Relaxed surfaces of LiReO2F4 (P-421m)

Miller indices refer to the conventional cell with roughly a = 4.7 Å, c = 8.9 Å. A slab's termination, or an adsorbate's site, needn't be the most stable one. Unless it was free, the lattice is the bulk crystal's, which may come from another functional.

A (001) slab (16 F, 4 Li, 8 O and 4 Re atoms), relaxed in r2SCAN+rVV10:
32
Lattice="4.6444 0 0 0 4.6444 0 0 0 30.2539" pbc="T T F"
O 3.717 1.395 7.257
O 0.927 3.25 7.257
Re 0 2.322 8.309
F 1.302 1.02 8.643
F 3.342 3.624 8.643
F 3.768 1.446 9.911
F 0.876 3.198 9.911
Li 2.322 0 10.047
Li 0 2.322 11.451
F 1.447 0.875 11.582
F 3.197 3.769 11.582
F 3.625 1.303 12.851
F 1.02 3.342 12.851
Re 2.322 0 13.183
O 1.393 0.929 14.232
O 3.251 3.715 14.232
O 3.715 1.393 16.022
O 0.929 3.251 16.022
Re 0 2.322 17.071
F 1.303 1.02 17.403
F 3.342 3.625 17.403
F 3.769 1.447 18.672
F 0.875 3.197 18.672
Li 2.322 0 18.803
Li 0 2.322 20.207
F 1.446 0.876 20.342
F 3.198 3.768 20.342
F 3.624 1.302 21.611
F 1.02 3.342 21.611
Re 2.322 0 21.945
O 1.395 0.927 22.996
O 3.25 3.717 22.996

A (113) slab (40 F, 10 Li, 20 O and 10 Re atoms), relaxed in r2SCAN+rVV10 with the first 45 atoms held:
80
Lattice="6.5681 0 0 3.2841 13.1857 0 0 0 29.5245" pbc="T T F"
O 8.21 9.087 11.625
Li 8.21 12.409 12.396
Re 1.642 3.763 12.558
F 4.926 11.395 13.119
F 4.926 2.465 13.268
O 2.956 4.46 13.341
O 6.896 4.46 13.341
Re 8.21 8.802 13.282
Li 1.642 0.156 13.444
O 8.21 7.124 13.371
F 3.688 0.245 13.544
F 6.164 0.245 13.544
F 1.642 2.166 13.534
F 3.484 9.023 13.53
F 6.368 9.023 13.53
F 8.21 10.792 13.655
O 4.926 6.633 13.808
Li 4.926 9.955 14.578
Re 4.926 1.309 14.74
F 8.21 8.941 15.302
F 1.642 0.011 15.451
O 3.612 2.006 15.524
O 6.24 2.006 15.524
Re 4.926 6.349 15.464
O 4.926 4.67 15.554
Li 8.21 10.888 15.627
F 3.084 6.569 15.713
F 6.768 6.569 15.713
F 3.688 10.977 15.726
F 6.164 10.977 15.726
F 8.21 12.898 15.717
F 4.926 8.338 15.838
O 1.642 4.179 15.991
Li 8.21 7.502 16.761
Re 4.926 12.041 16.923
F 4.926 6.488 17.484
Re 1.642 3.895 17.647
F 8.21 10.743 17.633
O 1.642 2.216 17.737
O 3.612 12.738 17.707
O 6.24 12.738 17.707
Li 4.926 8.434 17.809
F 2.88 8.523 17.909
F 6.972 8.523 17.909
F 4.926 10.444 17.899
O 4.926 1.052 7.236
Re 4.926 0.684 8.873
O 8.21 12.185 8.887
F 0.218 0.87 9.123
F 3.066 0.87 9.123
F 4.926 2.563 9.439
O 4.926 11.537 9.453
Li 1.642 1.527 10.367
F 4.926 0.612 10.931
F 1.642 4.873 11.088
Re 4.926 11.222 11.104
O 4.926 9.544 11.169
Li 4.926 2.479 11.328
F 2.889 2.666 11.376
F 6.963 2.666 11.376
F 3.087 11.448 11.353
F 6.765 11.448 11.353
F 1.642 0.036 11.492
F 3.5 4.1 17.886
F 6.352 4.1 17.886
F 1.642 5.922 17.945
Li 4.926 5.176 18.815
Re 8.21 9.587 19.106
F 1.642 4.127 19.599
F 4.926 8.185 19.828
Li 1.642 6.014 19.859
O 2.954 10.279 19.895
O 6.898 10.279 19.895
F 3.678 5.991 20.102
F 6.174 5.991 20.102
F 8.21 7.98 20.077
Re 4.926 7.043 21.33
O 3.608 7.763 22.085
O 6.244 7.763 22.085
F 4.926 5.469 22.281

A (112) slab (32 F, 8 Li, 16 O and 8 Re atoms), relaxed in r2SCAN+rVV10 with the first 30 atoms held:
64
Lattice="6.5681 0 0 0 10.9516 0 0 0 28.2813" pbc="T T F"
F 3.484 0.404 11.767
F 6.368 0.404 11.767
Re 1.642 6.008 11.863
O 1.642 9.463 11.99
O 0.328 6.847 12.492
O 2.956 6.847 12.492
O 4.926 9.07 12.516
Li 4.926 1.527 12.609
F 4.926 4.877 12.818
F 1.642 4.637 13.138
F 1.642 0.678 13.519
Li 1.642 2.65 13.45
F 3.688 2.757 13.53
F 6.164 2.757 13.53
F 4.926 0.193 14.165
Re 4.926 9.121 14.196
F 0.2 9.387 14.395
F 3.084 9.387 14.395
Re 4.926 4.038 14.491
O 4.926 7.494 14.618
O 3.612 4.877 15.12
O 6.24 4.877 15.12
O 1.642 7.1 15.144
Li 1.642 10.509 15.236
F 1.642 2.908 15.445
F 4.926 2.668 15.766
Li 4.926 0.68 16.078
F 4.926 9.66 16.147
F 0.404 0.787 16.158
F 2.88 0.787 16.158
O 4.926 2.298 7.186
Re 4.926 2.263 8.864
F 4.926 4.217 9.042
F 0.218 2.495 9.071
F 3.066 2.495 9.071
O 4.926 0.614 9.212
O 1.642 0.102 9.893
Li 1.642 3.395 10.149
F 1.642 6.804 10.201
F 4.926 2.606 10.892
Li 4.926 4.512 10.91
F 0.394 4.7 10.921
F 2.89 4.7 10.921
Re 1.642 0.137 11.573
F 1.642 2.165 11.563
F 1.642 9.178 16.717
Re 1.642 7.128 16.832
F 3.5 7.377 17.026
F 6.352 7.377 17.026
Re 1.642 2.067 17.121
O 1.642 5.501 17.248
Li 4.926 8.63 17.709
O 0.328 2.896 17.76
O 2.956 2.896 17.76
F 4.926 0.832 18.104
F 1.642 0.68 18.388
Li 1.642 9.659 18.564
F 1.642 7.748 18.695
F 3.678 9.685 18.807
F 6.174 9.685 18.807
Re 4.926 0.009 19.801
O 3.608 0.865 20.399
O 6.244 0.865 20.399
F 4.926 9.607 21.046

A (110) slab (32 F, 8 Li, 16 O and 8 Re atoms), relaxed in r2SCAN+rVV10:
64
Lattice="6.5681 0 0 0 8.7634 0 0 0 28.0563" pbc="T T F"
F 1.642 2.052 7.186
O 4.926 5.359 7.636
F 4.926 8.02 7.914
F 0.396 0.812 9.049
F 2.888 0.812 9.049
Re 1.642 2.424 8.987
O 0.323 3.469 8.996
O 2.961 3.469 8.996
Re 4.926 6.371 8.974
F 0.217 6.685 8.993
F 3.067 6.685 8.993
Li 4.926 0.653 9.208
Li 1.642 8.065 9.31
O 4.926 5.298 10.274
F 4.926 7.897 10.364
F 4.926 2.108 10.525
F 1.642 2.097 10.845
O 1.642 5.3 11.067
F 1.642 7.938 11.18
Li 4.926 8.045 12.347
Li 1.642 0.729 12.373
F 3.687 0.839 12.373
F 6.165 0.839 12.373
Re 4.926 2.439 12.372
O 3.612 3.486 12.367
O 6.24 3.486 12.367
Re 1.642 6.311 12.41
F 3.482 6.642 12.408
F 6.37 6.642 12.408
F 1.642 7.91 13.638
O 1.642 5.233 13.699
F 1.642 2.112 13.841
F 4.926 2.112 14.215
O 4.926 5.233 14.358
F 4.926 7.91 14.418
Re 4.926 6.311 15.646
F 0.198 6.642 15.648
F 3.086 6.642 15.648
Li 4.926 0.729 15.683
F 0.403 0.839 15.684
F 2.881 0.839 15.684
Re 1.642 2.439 15.684
O 0.328 3.486 15.69
O 2.956 3.486 15.69
Li 1.642 8.045 15.709
F 4.926 7.938 16.876
O 4.926 5.3 16.989
F 4.926 2.097 17.211
F 1.642 2.108 17.531
F 1.642 7.897 17.692
O 1.642 5.298 17.782
Li 4.926 8.065 18.747
Li 1.642 0.653 18.848
F 3.681 0.812 19.007
F 6.172 0.812 19.007
Re 4.926 2.424 19.07
O 3.607 3.469 19.061
O 6.245 3.469 19.061
Re 1.642 6.371 19.083
F 3.501 6.685 19.063
F 6.351 6.685 19.063
F 1.642 8.02 20.142
O 1.642 5.359 20.42
F 4.926 2.052 20.87
